Relaxed surfaces of ZrIrIn (P-62m)

Miller indices refer to the conventional cell with roughly a = 7.5 Å, c = 3.5 Å. A slab's termination, or an adsorbate's site, needn't be the most stable one. Unless it was free, the lattice is the bulk crystal's, which may come from another functional.

A (10-11) slab (12 In, 12 Ir and 12 Zr atoms), relaxed in r2SCAN+rVV10 with the first 14 atoms held:
36
Lattice="7.6656 0 0 3.8328 7.4149 0 0 0 26.5027" pbc="T T F"
In 10.429 6.493 11.282
Ir 7.666 6.169 11.443
Zr 4.678 1.471 11.936
Ir 7.666 1.471 11.936
Ir 3.833 4.188 12.429
In 6.596 3.865 12.589
Zr 5.327 6.569 13.088
In 2.138 2.207 13.414
Zr 9.16 5.259 13.74
In 6.596 0.549 14.239
Ir 3.833 0.226 14.4
Zr 4.678 2.943 14.893
Ir 7.666 2.943 14.893
Ir 3.833 5.659 15.386
In 5.984 6.508 7.578
Zr 1.512 2.26 7.998
In 2.873 5.001 8.165
Ir 7.839 4.658 8.645
Ir 3.826 7.391 8.948
Zr 8.591 7.248 9.041
In 6.423 2.366 9.21
Ir 3.697 2.634 9.535
Zr 5.277 4.951 10.14
In 2.108 0.637 10.484
Zr 9.104 3.746 10.795
In 6.62 5.353 15.498
Zr 1.495 0.689 16.019
In 2.093 3.817 16.394
Zr 9.13 6.843 16.765
Ir 3.672 1.803 17.318
In 6.413 2.131 17.491
Zr 4.736 4.663 17.739
Ir 7.601 4.533 17.835
Ir 4.068 7.341 18.098
In 6.749 6.859 18.745
Zr 1.472 2.209 18.809

A (20-21) slab (15 In, 15 Ir and 15 Zr atoms), relaxed in r2SCAN+rVV10 with the first 15 atoms held:
45
Lattice="7.6656 0 0 3.8328 9.3653 0 0 0 26.0519" pbc="T T F"
Zr 4.678 2.33 11.012
Ir 7.666 2.33 11.012
In 10.429 9.218 11.147
Ir 7.666 8.962 11.402
Zr 9.16 6.494 11.528
In 2.138 3.495 12.183
Zr 1.494 0.496 12.837
Ir 3.833 7.393 12.963
In 6.596 7.137 13.218
Zr 4.678 4.66 13.353
Ir 7.666 4.66 13.353
In 6.596 2.182 13.489
Ir 3.833 1.926 13.743
Zr 9.16 8.824 13.869
In 9.804 5.824 14.524
In 5.831 7.845 7.505
In 6.71 2.116 8.337
In 2.717 6.573 8.287
Zr 5.319 4.813 8.404
Ir 3.962 2.51 8.568
Ir 3.721 8.971 8.674
Zr 8.486 9.081 8.829
Ir 7.665 6.462 9.084
Zr 9.202 4.033 9.219
In 1.995 1.021 9.694
Zr 5.206 7.429 10.486
Ir 3.813 5.028 10.583
In 6.624 4.78 10.947
Zr 1.496 2.853 15.293
Ir 7.674 0.424 15.374
In 2.787 0.105 15.53
In 6.599 4.637 15.746
Ir 7.766 7.049 15.712
Zr 4.647 7.105 15.686
Ir 3.832 4.344 16.143
Zr 5.181 1.928 16.281
In 9.677 8.384 17.167
Ir 7.7 2.951 17.547
Zr 9.251 5.335 17.503
Zr 0.854 0.355 17.88
Ir 3.656 0.455 18.005
Ir 4.004 6.798 18.117
Zr 5.355 4.481 18.316
In 6.739 7.24 18.323
In 2.731 2.837 18.532
